Relaxed structures: Ge/CdS on ZnSe0.75Te0.25(110)

Each layer is strained to the substrate's lattice, and an alloy is one quasirandom cell.

Bulk CdS, strained in its (110) plane (CdS), relaxed in r2SCAN+rVV10:
{"group": "Imm2", "cell": {"a": 4.071, "b": 4.23, "c": 5.757}, "sites": [["Cd", "2b", 0, 0.5, 0.0047], ["S", "2a", 0, 0, 0.2453]]}

A superlattice of the two layers (8 Cd, 16 Ge and 8 S atoms), relaxed in r2SCAN:
32
Lattice="4.0708 0 0 0 5.757 0 0 0 32.7814" pbc="T T T"
Ge 2.035 4.503 0.979
Ge 0 0.13 1.06
Ge 0 1.733 2.945
Ge 2.035 3.147 3.005
Ge 0 0.251 4.927
Ge 2.035 4.588 4.986
Ge 0 1.713 6.915
Ge 2.035 3.135 6.966
Ge 0 0.256 8.9
Ge 2.035 4.592 8.951
Ge 0 1.711 10.879
Ge 2.035 3.13 10.938
Ge 0 0.269 12.859
Ge 2.035 4.613 12.917
Ge 2.035 3.01 14.8
Ge 0 1.625 14.883
Cd 0 5.708 16.826
S 2.035 4.096 16.87
Cd 2.035 2.618 18.99
S 0 1.136 19.082
S 2.035 4.013 21.109
Cd 0 5.507 21.19
Cd 2.035 2.637 23.232
S 0 1.141 23.292
S 2.035 4.019 25.352
Cd 0 5.515 25.413
S 0 1.134 27.535
Cd 2.035 2.628 27.455
S 2.035 4.014 29.563
Cd 0 5.496 29.652
S 0 1.217 31.773
Cd 2.035 2.829 31.818
